Relaxed surfaces of SiMg3Zn8Te12 (P1)

Miller indices refer to the conventional cell with roughly a = 7.6 Å, b = 13.1 Å, c = 7.6 Å, alpha = 90.0°, beta = 109.2°, gamma = 90.0°. A slab's termination, or an adsorbate's site, needn't be the most stable one. Unless it was free, the lattice is the bulk crystal's, which may come from another functional.

A (010) slab (3 Mg, 1 Si, 12 Te and 8 Zn atoms), relaxed in r2SCAN with the first 8 atoms held:
24
Lattice="7.5559 0 0 -2.6507 7.2893 0 0 0 25.7266" pbc="T T F"
Mg 6.305 3.366 11.671
Zn 1.185 7.018 11.737
Te 3.72 2.384 11.76
Te -1.323 6.167 11.794
Te 2.49 6.018 13.848
Zn 2.524 3.337 13.917
Zn 4.933 7.062 13.94
Te 0.031 2.442 13.969
Te 3.77 2.411 7.04
Te -1.393 6.103 7.299
Zn 5.929 3.572 7.842
Zn 0.855 7.271 7.906
Te -0.002 2.334 9.426
Mg 2.569 3.335 9.37
Zn 5.018 6.948 9.523
Te 2.479 6.133 9.581
Te 3.835 2.489 16.069
Te -1.403 6.074 16.103
Zn -1.208 3.353 16.167
Mg 1.268 6.976 16.186
Zn 2.204 3.618 17.756
Te -0.027 2.365 18.314
Te 2.581 6.101 18.476
Si -2.382 6.92 18.478

A (010) slab (3 Mg, 1 Si, 12 Te and 8 Zn atoms), relaxed in r2SCAN with the first 8 atoms held:
24
Lattice="7.5559 0 0 -2.6507 7.2893 0 0 0 25.5611" pbc="T T F"
Te -0.057 2.321 11.603
Mg 2.486 3.399 11.692
Te 2.456 6.198 11.781
Zn 4.999 6.974 11.812
Mg 6.305 3.366 13.899
Te 3.72 2.384 13.989
Te -1.323 6.167 14.023
Zn 1.185 7.018 13.965
Te -0.019 2.282 7.284
Si -2.401 6.838 7.264
Te 2.532 6.103 7.387
Zn 2.183 3.55 7.888
Zn 6.328 3.276 9.405
Te 3.844 2.348 9.471
Zn 1.234 6.947 9.524
Te -1.316 6.019 9.619
Te 2.512 6.012 16.036
Te 0.049 2.401 16.196
Zn 2.563 3.319 16.225
Zn 4.973 6.994 16.263
Zn 5.932 3.635 17.755
Mg 0.84 7.275 17.795
Te 3.689 2.614 18.493
Te -1.514 6.105 18.492
